Relaxed structures from a DFT study of the aqueous equilibrium [GeF3(OH)(H2O)2] ⇌ [GeF3(OH)2]⁻ + H2O + H⁺

They can include metastable forms and fragments. Learned potentials proposed many of the starting structures.

A dissolved species (3 F, 1 Ge, 5 H and 3 O atoms, singlet), relaxed in B3LYP-D4 in a continuum of water:
12
pbc="F F F"
Ge -0.109 0.04 -0.063
F -0.952 0.396 -1.619
F -1.61 0.522 0.823
F 1.359 -0.435 -1.024
O -0.797 -1.855 -0.242
O 0.477 1.976 -0.066
O 0.706 -0.305 1.514
H -0.992 -2.297 0.605
H -1.589 -1.958 -0.801
H 1.276 2.16 0.461
H 0.619 2.375 -0.944
H 1.611 -0.618 1.357

A dissolved species (3 F, 1 Ge, 3 H and 2 O atoms, singlet), relaxed in B3LYP-D4 in a continuum of water:
9
pbc="F F F"
Ge -0.493 -0.239 0.206
F -1.467 1.204 0.442
F 0.351 -0.746 1.662
F -1.876 -1.341 0.489
O 1.023 1.101 -0.088
O -0.025 -0.836 -1.386
H 1.184 1.735 0.635
H 1.888 0.708 -0.309
H -0.586 -1.586 -1.652

A dissolved species (3 F, 1 Ge, 5 H and 3 O atoms, singlet), relaxed in B3LYP-D4 in a continuum of water:
12
pbc="F F F"
Ge 0.103 0.064 -0.1
F 0.754 -1.425 0.714
F 1.666 0.199 -0.992
F -0.468 1.565 -0.93
O -0.544 -1.083 -1.635
O 0.936 1.231 1.333
O -1.485 -0.055 0.761
H -0.122 -0.907 -2.496
H 0.359 1.368 2.107
H -1.49 -0.831 1.341
H 1.798 0.932 1.679
H -1.508 -1.057 -1.782

A dissolved species (3 F, 1 Ge, 5 H and 3 O atoms, singlet), relaxed in B3LYP-D4 in a continuum of water:
12
pbc="F F F"
Ge 0.109 0.143 -0.153
F 0.685 -1.353 0.708
F 1.685 0.179 -1.031
F -0.341 1.697 -0.952
O -0.566 -0.911 -1.742
O 0.976 1.247 1.31
O -1.523 0.074 0.629
H -1.329 -1.49 -1.557
H 0.362 1.843 1.778
H -1.572 -0.692 1.223
H 1.418 0.714 1.997
H 0.097 -1.451 -2.209

A dissolved species (3 F, 1 Ge, 5 H and 3 O atoms, singlet), relaxed in B3LYP-D4 in a continuum of water:
12
pbc="F F F"
Ge 0.367 -0.069 0.66
F 0.439 -1.505 1.74
F 1.197 1.037 1.81
F 1.916 -0.484 -0.158
O 0.323 1.455 -0.706
O -0.413 -1.301 -0.818
O -1.332 0.431 1.016
H -0.559 1.697 -1.041
H 0.896 1.324 -1.483
H 0.155 -1.432 -1.598
H -1.289 -1.031 -1.146
H -1.701 -0.122 1.723

A dissolved species (3 F, 1 Ge, 5 H and 3 O atoms, singlet), relaxed in B3LYP-D4 in a continuum of water:
12
pbc="F F F"
Ge 0.341 0.26 -0.604
F -1.361 0.351 -1.196
F 1.795 -0.246 0.338
F 1.02 -0.234 -2.184
O 0.761 2.002 -0.789
O -0.499 0.593 1.25
O -0.169 -1.727 -0.317
H 0.429 2.531 -0.048
H -1.442 0.361 1.328
H -0.04 0.158 1.992
H 0.288 -2.154 0.429
H -1.121 -1.894 -0.199

A dissolved species with 12 outer waters (3 F, 1 Ge, 29 H and 15 O atoms, singlet), relaxed in B3LYP-D4 in a continuum of water:
48
pbc="F F F"
Ge 1.602 -0.968 -1.762
F 0.187 -0.645 -2.88
F 2.848 -1.436 -0.5
F 2.368 -2.045 -3
O 2.567 0.485 -2.334
O 0.693 0.13 -0.414
O 0.557 -2.513 -1.151
H 2.696 1.101 -1.596
H -0.321 0.191 -0.489
H 0.917 -0.002 0.565
H 0.618 -2.774 -0.168
H -0.435 -2.434 -1.345
O 2.989 -2.12 2.082
H 3.834 -2.36 2.491
H 3.174 -1.93 1.139
O 0.554 -3.279 1.333
H 1.414 -3.024 1.731
H -0.108 -2.718 1.793
O 1.956 2.283 -4.308
H 2.271 3.132 -3.963
H 2.193 1.62 -3.61
O -1.887 0.301 -0.583
H -2.281 0.412 0.318
H -2.126 1.106 -1.111
O -2.791 0.475 1.972
H -3.743 0.434 2.15
H -2.468 1.33 2.371
O -1.806 2.75 3.014
H -0.819 2.668 3.07
H -1.964 3.506 2.429
O -2.024 -2.239 -1.532
H -2.523 -2.782 -0.904
H -2.108 -1.308 -1.201
O -1.126 -1.526 2.738
H -1.812 -0.852 2.495
H -1.296 -1.758 3.663
O -0.724 1.616 -4.107
H -0.497 0.755 -3.7
H 0.163 2.029 -4.227
O 0.903 2.441 3.148
H 1.068 1.513 2.847
H 1.233 2.476 4.058
O -2.325 2.503 -2.105
H -3.219 2.587 -2.47
H -1.75 2.264 -2.879
O 1.131 -0.091 2.162
H 0.333 -0.592 2.463
H 1.883 -0.708 2.307

A dissolved species (3 F, 1 Ge, 2 H and 2 O atoms, charge -1, singlet), relaxed in B3LYP-D4 in a continuum of water:
8
pbc="F F F"
Ge -0.096 -0.265 -0.127
F 1.573 0.448 0.263
F -1.706 -1.027 -0.535
F 0.723 -1.711 -0.785
O -0.539 -0.284 1.61
O -0.448 1.072 -1.27
H 0.191 0.081 2.135
H 0.303 1.687 -1.291

A dissolved species (3 F, 1 Ge, 2 H and 2 O atoms, charge -1, singlet), relaxed in B3LYP-D4 in a continuum of water:
8
pbc="F F F"
Ge -0.031 0.19 0.103
F 1.599 0.818 -0.48
F -0.297 1.75 0.934
F -1.671 -0.376 0.721
O -0.572 0.067 -1.602
O 0.752 -1.126 1.036
H -1.492 -0.243 -1.628
H 1.714 -1.08 0.917

A dissolved species (3 F, 1 Ge, 4 H and 3 O atoms, charge -1, singlet), relaxed in B3LYP-D4 in a continuum of water:
11
pbc="F F F"
Ge -0.501 -0.178 -0.281
F 0.733 -0.387 -1.635
F -1.571 0.095 1.193
F -1.89 -0.748 -1.315
O -0.673 1.604 -0.676
O 1.165 0.513 0.988
O -0.022 -1.833 0.345
H -0.173 1.79 -1.484
H 1.595 1.313 0.641
H 1.868 -0.152 1.076
H -0.531 -2.017 1.149

A dissolved species (3 F, 1 Ge, 4 H and 3 O atoms, charge -1, singlet), relaxed in B3LYP-D4 in a continuum of water:
11
pbc="F F F"
Ge -0.255 -0.537 0.044
F -1.761 -0.028 0.972
F -1.171 -0.1 -1.497
F -0.818 -2.269 -0.036
O 0.706 -0.65 1.6
O 0.129 1.621 0.084
O 1.298 -0.747 -0.914
H 1.1 -0.684 -1.86
H 0.118 -0.488 2.353
H 1.055 1.806 -0.152
H -0.401 2.075 -0.593

A dissolved species (3 F, 1 Ge, 4 H and 3 O atoms, charge -1, singlet), relaxed in B3LYP-D4 in a continuum of water:
11
pbc="F F F"
Ge -0.451 0.185 0.113
F -0.995 1.645 -0.836
F -0.05 1.29 1.518
F -0.458 -0.767 -1.47
O -2.165 -0.211 0.612
O 1.51 0.868 -0.613
O 0.473 -1.162 0.961
H 2.202 0.282 -0.262
H -2.162 -0.991 1.187
H 1.579 0.79 -1.58
H 0.517 -1.93 0.371

A dissolved species (3 F, 1 Ge, 4 H and 3 O atoms, charge -1, singlet), relaxed in B3LYP-D4 in a continuum of water:
11
pbc="F F F"
Ge -0.372 -0.514 -0.173
F -1.813 -0.19 0.928
F -1.447 -0.073 -1.586
F -0.794 -2.283 -0.297
O 0.733 -0.631 1.298
O -0.154 1.666 -0.054
O 1.05 -0.532 -1.338
H 1.866 -0.692 -0.841
H 0.199 -0.647 2.105
H 0.337 1.908 0.75
H 0.395 1.988 -0.79

A dissolved species with 12 outer waters (3 F, 1 Ge, 26 H and 14 O atoms, charge -1, singlet), relaxed in B3LYP-D4 in a continuum of water:
44
pbc="F F F"
Ge -0.519 -2.034 -0.507
F 1.278 -1.817 -0.942
F -2.333 -2.324 -0.163
F -0.581 -3.407 -1.636
O -0.174 -2.403 1.2
O -0.951 -0.436 -1.145
H 0.788 -2.511 1.419
H -0.181 0.167 -1.315
O 2.403 -2.657 2.086
H 2.367 -2.531 3.046
H 2.762 -1.813 1.724
O -3.279 -0.352 1.626
H -2.399 -0.132 2.017
H -3.067 -1.036 0.963
O -0.722 -0.049 2.64
H -0.496 -0.907 2.218
H -0.131 0.596 2.19
O 1.109 1.587 1.26
H 1.833 0.915 1.142
H 1.51 2.325 1.743
O 2.89 -0.363 0.691
H 3.685 0.001 0.226
H 2.361 -0.812 -0.004
O 4.96 0.712 -0.733
H 5.358 1.475 -0.289
H 4.404 1.095 -1.46
O -3.006 1.168 -2.029
H -3.527 1.412 -1.228
H -2.356 0.503 -1.705
O -1.193 3.159 -2.44
H -1.909 2.476 -2.343
H -1.137 3.337 -3.391
O 0.837 1.577 -1.492
H 0.915 1.763 -0.528
H 0.165 2.214 -1.843
O 3.278 1.588 -2.692
H 2.379 1.628 -2.273
H 3.448 2.488 -3.011
O -4.384 1.747 0.306
H -3.976 1.012 0.836
H -4.043 2.562 0.704
O -3.076 -4.249 1.672
H -2.791 -3.573 1.025
H -2.5 -4.102 2.437

A dissolved species with 12 outer waters (3 F, 1 Ge, 28 H and 15 O atoms, charge -1, singlet), relaxed in B3LYP-D4 in a continuum of water:
47
pbc="F F F"
Ge 0.068 -0.28 -0.764
F 0.781 -1.959 -1.155
F 1.435 0.413 -1.763
F -0.961 -0.399 -2.289
O -1.173 -1.084 0.356
O -0.541 1.432 -0.397
O 1.393 -0.23 0.763
H -1.489 -1.956 0.023
H -0.747 1.546 0.556
H 1.951 0.605 0.813
H 0.977 -0.384 1.65
O 4.773 0.203 -0.505
H 4.12 0.824 -0.117
H 4.256 -0.593 -0.774
O -4.786 0.139 -2.618
H -5.601 0.025 -2.106
H -4.219 0.734 -2.062
O 1.232 3.42 -0.729
H 0.849 4.2 -0.301
H 0.532 2.711 -0.659
O -0.227 -0.753 2.833
H -0.143 -1.489 3.458
H -0.731 -1.088 2.046
O -3.36 0.24 1.365
H -2.882 0.899 1.903
H -2.619 -0.284 0.971
O -3.051 -2.016 -2.826
H -2.242 -1.475 -2.707
H -3.772 -1.348 -2.74
O -2.352 -3.42 -0.587
H -3.113 -3.619 -0.02
H -2.734 -2.978 -1.387
O -3.271 1.742 -0.981
H -2.288 1.679 -0.994
H -3.482 1.279 -0.137
O -1.175 1.8 2.357
H -0.775 1.006 2.772
H -0.855 2.558 2.868
O 6.42 -0.549 1.559
H 5.808 -0.293 0.823
H 5.868 -1.058 2.17
O 2.916 1.922 0.737
H 3.147 2.329 1.586
H 2.366 2.589 0.242
O 3.478 -2.126 -1.299
H 2.497 -2.066 -1.238
H 3.72 -2.847 -0.697
